Relaxed point defects in Lu3TaO7 (C2221)

Each is one defect in a periodic cell, named by the atoms that it adds and removes. Nearby atoms may have rearranged, and its site needn't be the most stable one. Unless it was free, the lattice is the bulk crystal's, which may come from another functional.

Ta in place of one Lu atom (Lu17O42Ta7, charge -3, atomic moments summing to 0.7 μB), loosely relaxed in HSE06:
66
Lattice="3.7185 -5.1629 -7.3055 3.7185 5.1629 -7.3055 7.437 0 7.3055" pbc="T T T"
Lu 7.235 -0.039 -10.996
Ta 11.089 0.072 -10.723
O 7.67 1.59 -9.21
Lu 5.812 2.832 -9.177
Lu 5.483 -2.486 -9.149
O 7.441 -1.313 -9.062
O 6.179 -3.811 -7.553
O 5.303 1.303 -7.593
Ta 11.108 0.094 -7.405
Lu 14.591 -0.041 -7.316
O 9.225 0.939 -7.305
Lu 7.145 0.003 -7.246
O 5.156 -1.25 -7.11
O 9.965 -1.476 -7.019
O 6.127 3.788 -7.004
Lu 5.69 -2.742 -5.556
O 7.459 -1.444 -5.566
O 3.747 0.851 -5.587
O 3.722 -3.807 -5.507
O 11.166 0.791 -5.51
Lu 9.355 2.349 -5.469
O 3.71 3.775 -5.486
Lu 9.204 -2.717 -5.433
O 7.303 1.354 -5.37
Lu 5.405 2.462 -5.407
O 5.218 -1.117 -4.108
O 2.326 -1.287 -3.997
O 8.877 3.923 -3.915
O 9.673 -1.254 -3.812
O 12.707 -1.181 -3.84
Ta 3.708 0.04 -3.766
O 5.849 4.054 -3.766
Lu 7.173 -0.046 -3.663
O 9.615 1.349 -3.552
O 12.749 1.335 -3.45
O 2.351 1.424 -3.493
O 8.982 -3.901 -3.423
O 6.103 -3.547 -3.444
Ta 11.125 0.113 -3.42
O 5.204 1.357 -3.382
O 3.568 -0.486 -1.878
O 7.445 1.27 -1.856
O 11.182 -3.836 -1.842
Lu 9.445 -2.466 -1.83
O 7.274 -1.568 -1.847
O 11.203 -1.086 -1.842
Lu 9.231 2.588 -1.821
O 11.18 3.753 -1.842
O 7.568 4.122 -1.798
Lu 5.745 2.715 -1.719
Ta 5.865 -2.958 -1.551
Ta 11.111 0.124 -0.27
O 9.061 -3.904 -0.201
O 5.217 -1.555 -0.051
O 5.351 1.15 -0.128
O 9.497 1.299 -0.093
Ta 3.774 -0.045 0.024
Lu 7.52 -0.003 0.043
O 9.565 -1.218 0.108
O 9.006 3.958 0.214
Lu 9.132 -2.744 1.77
O 7.37 -1.452 1.822
O 3.702 0.639 1.889
O 7.435 1.314 1.906
Lu 9.372 2.473 1.852
Lu 7.133 -0.066 3.64

Ta in place of one Lu atom (Lu17O42Ta7, charge -4), loosely relaxed in HSE06:
66
Lattice="3.7185 -5.1629 -7.3055 3.7185 5.1629 -7.3055 7.437 0 7.3055" pbc="T T T"
Lu 7.239 -0.022 -10.97
Ta 11.073 0.083 -10.699
Lu 5.47 -2.492 -9.154
O 7.657 1.554 -9.196
Lu 5.841 2.819 -9.186
O 7.425 -1.334 -9.06
O 6.154 -3.829 -7.553
O 5.284 1.305 -7.596
Ta 11.092 0.168 -7.448
Lu 14.613 -0.054 -7.314
Lu 7.133 0.01 -7.259
O 9.155 0.878 -7.307
O 5.134 -1.262 -7.113
O 9.961 -1.472 -7.03
O 6.139 3.773 -7
O 7.455 -1.441 -5.568
O 3.742 0.863 -5.589
O 3.73 -3.809 -5.489
Lu 5.691 -2.742 -5.545
Lu 9.212 -2.694 -5.452
O 11.169 0.792 -5.503
Lu 9.387 2.324 -5.507
O 3.718 3.777 -5.467
O 7.299 1.364 -5.367
Lu 5.406 2.464 -5.39
O 5.223 -1.09 -4.139
O 2.364 -1.31 -4.008
O 8.876 3.915 -3.908
O 9.68 -1.26 -3.822
O 12.702 -1.183 -3.837
Ta 3.709 0.045 -3.766
Lu 7.172 -0.031 -3.662
O 5.84 4.057 -3.746
O 9.601 1.339 -3.555
O 2.351 1.425 -3.5
O 8.974 -3.896 -3.431
O 6.099 -3.525 -3.439
Ta 11.117 0.11 -3.427
O 12.747 1.332 -3.449
O 5.207 1.362 -3.375
O 11.183 -3.84 -1.862
O 7.282 -1.538 -1.871
O 3.57 -0.481 -1.876
O 11.199 3.748 -1.856
Lu 9.423 -2.483 -1.813
O 11.184 -1.092 -1.844
O 7.441 1.281 -1.849
Lu 9.232 2.601 -1.817
O 7.589 4.129 -1.784
Lu 5.754 2.737 -1.7
Ta 5.929 -2.965 -1.509
Ta 11.103 0.122 -0.274
O 9.134 -3.923 -0.19
O 5.34 1.155 -0.133
O 9.491 1.287 -0.098
O 5.236 -1.54 -0.037
Ta 3.774 -0.044 0.034
Lu 7.513 -0.021 0.045
O 9.546 -1.221 0.11
O 9.051 3.949 0.195
Lu 9.123 -2.76 1.755
Lu 9.365 2.49 1.832
O 7.381 -1.439 1.859
O 3.689 0.648 1.886
O 7.432 1.313 1.899
Lu 7.102 -0.068 3.637
